Relaxed crystal structures

BaZnOTe (P63mc), relaxed in HSEsol:
{"group": "P6_3mc", "cell": {"a": 4.277, "c": 12.654}, "sites": [["Ba", "2b", "1/3", "2/3", 0], ["Zn", "2a", 0, 0, 0.2025], ["O", "2a", 0, 0, 0.054], ["Te", "2b", "1/3", "2/3", 0.2842]]}

BaTeO3 (P21/m), relaxed in HSEsol:
{"group": "P2_1/m", "cell": {"a": 4.528, "b": 5.899, "c": 7.233, "beta": 111.21}, "sites": [["Ba", "2e", 0.3501, 0.25, 0.6867], ["Te", "2e", 0.0739, 0.25, 0.1461], ["O", "2e", 0.4617, 0.25, 0.1116], ["O", "4f", 0.1475, 0.0136, 0.3255]]}

Ba2CaTeO6 (Fm-3m), relaxed in HSEsol:
{"group": "Fm-3m", "cell": {"a": 8.319}, "sites": [["Ba", "8c", 0.25, 0.25, 0.25], ["Ca", "4b", 0.5, 0.5, 0.5], ["Te", "4a", 0, 0, 0], ["O", "24e", 0.2294, 0, 0]]}

BaGeTeO6 (P312), relaxed in HSEsol:
{"group": "P312", "cell": {"a": 5.064, "c": 5.785}, "sites": [["Ba", "1a", 0, 0, 0], ["Ge", "1d", "1/3", "2/3", 0.5], ["Te", "1f", "2/3", "1/3", 0.5], ["O", "6l", 0.3841, -0.0033, 0.3148]]}

BaSiTeO6 (P312), relaxed in HSEsol:
{"group": "P312", "cell": {"a": 4.938, "c": 5.786}, "sites": [["Ba", "1a", 0, 0, 0], ["Si", "1d", "1/3", "2/3", 0.5], ["Te", "1f", "2/3", "1/3", 0.5], ["O", "6l", 0.3778, -0.0175, 0.3205]]}

Ba2MgTeO6 (Fm-3m), relaxed in HSEsol:
{"group": "Fm-3m", "cell": {"a": 8.049}, "sites": [["Ba", "8c", 0.25, 0.25, 0.25], ["Mg", "4b", 0.5, 0.5, 0.5], ["Te", "4a", 0, 0, 0], ["O", "24e", 0.238, 0, 0]]}

BaSr2TeO6 (R3), relaxed in HSEsol:
{"group": "R3", "cell": {"a": 6.033, "c": 14.274}, "sites": [["Ba", "3a", 0, 0, 0.25], ["Sr", "3a", 0, 0, 0.7657], ["Sr", "3a", 0, 0, 0.5019], ["Te", "3a", 0, 0, 0.0017], ["O", "9b", 0.2242, 0.2867, 0.0782], ["O", "9b", -0.2086, -0.2854, -0.0777]]}

Ba2SrTeO6 (C2/m), relaxed in HSEsol:
{"group": "I2/m", "cell": {"a": 6.065, "b": 5.98, "c": 8.481, "beta": 89.36}, "sites": [["Ba", "4i", 0.5043, 0, 0.2522], ["Sr", "2c", 0, 0, 0.5], ["Te", "2a", 0, 0, 0], ["O", "4i", 0.0616, 0, 0.2209], ["O", "8j", 0.2193, 0.2257, -0.0335]]}
